Relaxed crystal structures

LiMo2(PO4)3 (C2), relaxed in r2SCAN+U:
{"group": "C2", "cell": {"a": 15.04, "b": 8.754, "c": 8.652, "beta": 124.91}, "sites": [["Li", "4c", 0.2471, -0.022, 0.2417], ["Mo", "4c", 0.1096, 0.4233, 0.329], ["Mo", "4c", 0.1103, 0.9215, 0.8279], ["P", "2a", 0, 0.1318, 0], ["P", "2b", 0, 0.2125, 0.5], ["P", "4c", 0.1442, 0.5699, 0.9965], ["P", "4c", 0.1477, 0.7785, 0.5029], ["O", "4c", 0.0344, 0.5211, 0.8206], ["O", "4c", 0.0401, 0.8262, 0.3289], ["O", "4c", 0.0602, 0.2261, 0.1786], ["O", "4c", 0.0641, 0.1149, 0.6779], ["O", "4c", 0.0826, 0.3182, 0.5028], ["O", "4c", 0.0867, 0.0283, 0.0097], ["O", "4c", 0.1552, 0.5261, 0.177], ["O", "4c", 0.1568, 0.745, 1.0023], ["O", "4c", 0.1613, 0.8292, 0.6854], ["O", "4c", 0.1645, 0.6047, 0.5212], ["O", "4c", 0.2311, 0.4985, 0.9789], ["O", "4c", 0.2366, 0.855, 0.4922]]}

LiMo2O4 (Imm2), relaxed in HSE06:
{"group": "Imm2", "cell": {"a": 5.772, "b": 6.072, "c": 8.292}, "sites": [["Li", "2a", 0, 0, 0], ["Li", "2b", 0, 0.5, 0.2622], ["Mo", "4c", 0.2165, 0, 0.3999], ["Mo", "4d", 0, 0.2352, 0.6233], ["O", "4c", 0.2451, 0, 0.6451], ["O", "4c", 0.2739, 0, 0.1476], ["O", "4d", 0, 0.2611, 0.3805], ["O", "4d", 0, 0.2818, 0.8754]]}

LiMo3O(PO4)3 (P21/m), relaxed in r2SCAN+U:
{"group": "P2_1/m", "cell": {"a": 7.466, "b": 6.584, "c": 10.809, "beta": 99.33}, "sites": [["Li", "2e", 0.4088, 0.25, 0.8651], ["Mo", "2a", 0, 0, 0], ["Mo", "2e", 0.355, 0.25, 0.2059], ["Mo", "2e", 0.7605, 0.25, 0.4491], ["P", "2e", 0.2156, 0.25, 0.4866], ["P", "2e", 0.6874, 0.25, 0.1201], ["P", "2e", 0.7398, 0.25, 0.7714], ["O", "2e", 0.0219, 0.25, 0.4124], ["O", "2e", 0.1301, 0.25, 0.0976], ["O", "2e", 0.3484, 0.25, 0.3868], ["O", "2e", 0.4901, 0.25, 0.0478], ["O", "2e", 0.6442, 0.25, 0.2562], ["O", "2e", 0.8027, 0.25, 0.6463], ["O", "2e", 0.9133, 0.25, 0.8771], ["O", "4f", 0.2159, 0.5538, 0.9028], ["O", "4f", 0.2594, 0.0631, 0.5683], ["O", "4f", 0.3761, 0.5668, 0.2031]]}

LiMoP2O7 (P21), relaxed in r2SCAN+U:
{"group": "P2_1", "cell": {"a": 4.908, "b": 8.441, "c": 7.082, "beta": 109.04}, "sites": [["Li", "2a", 0.1858, 0, 0.1679], ["Mo", "2a", 0.2105, 0.6446, 0.225], ["P", "2a", 0.2074, 0.9315, 0.5795], ["P", "2a", 0.406, 0.3229, 0.034], ["O", "2a", 0.0582, 0.4617, 0.3636], ["O", "2a", 0.1388, 0.8487, 0.379], ["O", "2a", 0.2099, 0.1784, 0.9943], ["O", "2a", 0.237, 0.4773, 0.0093], ["O", "2a", 0.3808, 0.0811, 0.5831], ["O", "2a", 0.391, 0.826, 0.0883], ["O", "2a", 0.4054, 0.8046, 0.7361]]}

MoO(PO4) (Cc), relaxed in r2SCAN+U:
{"group": "Cc", "cell": {"a": 7.456, "b": 7.125, "c": 7.38, "beta": 117.78}, "sites": [["Mo", "4a", 0, 0.2311, 0], ["P", "4a", 0.2071, 0.3667, 0.7092], ["O", "4a", 0.0513, 0.4933, 0.5417], ["O", "4a", 0.1019, 0.2342, 0.7935], ["O", "4a", 0.2131, 0.1681, 0.212], ["O", "4a", 0.3104, 0.2391, 0.6181], ["O", "4a", 0.3667, 0.4866, 0.8818]]}

MoP2O7 (C2), relaxed in r2SCAN+U:
{"group": "C2", "cell": {"a": 6.612, "b": 8.116, "c": 4.6, "beta": 101.83}, "sites": [["Mo", "2a", 0, 0, 0], ["P", "4c", 0.1996, 0.3441, 0.416], ["O", "2b", 0, 0.4267, 0.5], ["O", "4c", 0.1398, 0.1775, 0.2783], ["O", "4c", 0.1414, 0.8256, 0.2976], ["O", "4c", 0.2407, 0.9642, 0.8078]]}

Li2Mo(PO4)2 (P-3), relaxed in r2SCAN+U:
{"group": "P-3", "cell": {"a": 4.885, "c": 7.258}, "sites": [["Li", "2d", "1/3", "2/3", 0.3047], ["Mo", "1a", 0, 0, 0], ["P", "2d", "1/3", "2/3", 0.7573], ["O", "2d", "1/3", "2/3", 0.5544], ["O", "6g", 0.0445, 0.3591, 0.8352]]}

MoP3O9 (Cc), relaxed in r2SCAN+U:
{"group": "Cc", "cell": {"a": 13.539, "b": 19.635, "c": 9.664, "beta": 127.17}, "sites": [["Mo", "4a", 0, 0.0785, 0], ["Mo", "4a", 0.0027, 0.4108, 0.0023], ["Mo", "4a", 0.4809, 0.2563, 0.9654], ["P", "4a", 0.1342, 0.195, 0.3069], ["P", "4a", 0.1359, 0.1362, 0.8156], ["P", "4a", 0.1475, 0.4734, 0.8365], ["P", "4a", 0.2237, 0.3587, 0.7058], ["P", "4a", 0.253, 0.3096, 0.2576], ["P", "4a", 0.2663, 0.0241, 0.7766], ["P", "4a", 0.3445, 0.1376, 0.6524], ["P", "4a", 0.3482, 0.1979, 0.1508], ["P", "4a", 0.3573, 0.4687, 0.6729], ["O", "4a", 0.0244, 0.2134, 0.2991], ["O", "4a", 0.0384, 0.107, 0.8247], ["O", "4a", 0.0501, 0.465, 0.8616], ["O", "4a", 0.0949, 0.1678, 0.649], ["O", "4a", 0.1073, 0.1637, 0.1469], ["O", "4a", 0.1291, 0.3125, 0.5661], ["O", "4a", 0.1331, 0.469, 0.2258], ["O", "4a", 0.1352, 0.3314, 0.0902], ["O", "4a", 0.1518, 0.0089, 0.1276], ["O", "4a", 0.1569, 0.4037, 0.7632], ["O", "4a", 0.2173, 0.1438, 0.4636], ["O", "4a", 0.2164, 0.1903, 0.9672], ["O", "4a", 0.2253, 0.258, 0.3593], ["O", "4a", 0.2375, 0.0799, 0.8673], ["O", "4a", 0.2571, 0.41, 0.6109], ["O", "4a", 0.2802, 0.4769, 0.0212], ["O", "4a", 0.3283, 0.0642, 0.7041], ["O", "4a", 0.3313, 0.2677, 0.2154], ["O", "4a", 0.338, 0.3298, 0.8652], ["O", "4a", 0.3379, 0.3622, 0.3852], ["O", "4a", 0.35, 0.1893, 0.7696], ["O", "4a", 0.3646, 0.0179, 0.4255], ["O", "4a", 0.3682, 0.1419, 0.2689], ["O", "4a", 0.3888, 0.497, 0.8382], ["O", "4a", 0.4468, 0.2097, 0.1295], ["O", "4a", 0.4503, 0.1369, 0.6436], ["O", "4a", 0.4641, 0.4453, 0.6781]]}

LiMo8O12(PO4)8 (P-1), relaxed in r2SCAN+U:
{"group": "P-1", "cell": {"a": 9.839, "b": 9.803, "c": 10.052, "alpha": 67.29, "beta": 67.42, "gamma": 80.85}, "sites": [["Li", "1a", 0, 0, 0], ["Mo", "2i", 0.0357, 0.7831, 0.848], ["Mo", "2i", 0.0739, 0.3235, 0.7078], ["Mo", "2i", 0.4271, 0.1748, 0.2912], ["Mo", "2i", 0.4652, 0.7131, 0.1472], ["P", "2i", 0.2054, 0.4568, 0.3279], ["P", "2i", 0.2189, 0.4699, 0.8828], ["P", "2i", 0.2795, 0.0307, 0.1154], ["P", "2i", 0.2933, 0.0455, 0.6715], ["O", "2i", 0.0004, 0.7721, 0.0902], ["O", "2i", 0.0097, 0.7604, 0.3567], ["O", "2i", 0.0535, 0.8076, 0.6706], ["O", "2i", 0.0635, 0.5064, 0.2921], ["O", "2i", 0.1188, 0.3648, 0.0404], ["O", "2i", 0.1214, 0.0581, 0.1127], ["O", "2i", 0.1693, 0.9396, 0.8059], ["O", "2i", 0.1832, 0.6283, 0.8864], ["O", "2i", 0.1922, 0.4578, 0.4822], ["O", "2i", 0.199, 0.4542, 0.7493], ["O", "2i", 0.2493, 0.3073, 0.3094], ["O", "2i", 0.2545, 0.199, 0.6845], ["O", "2i", 0.2937, 0.0484, 0.2507], ["O", "2i", 0.3036, 0.0439, 0.5183], ["O", "2i", 0.3226, 0.8724, 0.1118], ["O", "2i", 0.3256, 0.571, 0.1983], ["O", "2i", 0.378, 0.4343, 0.8812], ["O", "2i", 0.3817, 0.1368, 0.9589], ["O", "2i", 0.4375, 0.9977, 0.703], ["O", "2i", 0.4466, 0.6978, 0.3231], ["O", "2i", 0.4879, 0.7396, 0.6472], ["O", "2i", 0.4972, 0.7408, 0.9093]]}

Li2MoO4 (R-3), relaxed in r2SCAN+U:
{"group": "R-3", "cell": {"a": 14.313, "c": 9.537}, "sites": [["Li", "18f", 0.019, 0.2114, 0.4137], ["Li", "18f", 0.0232, 0.2139, 0.0849], ["Mo", "18f", 0.0195, 0.2151, 0.7493], ["O", "18f", 0.0013, 0.3282, 0.7482], ["O", "18f", 0.0876, 0.2138, 0.5951], ["O", "18f", 0.0897, 0.2154, 0.9028], ["O", "18f", 0.0984, 0.2085, 0.2498]]}
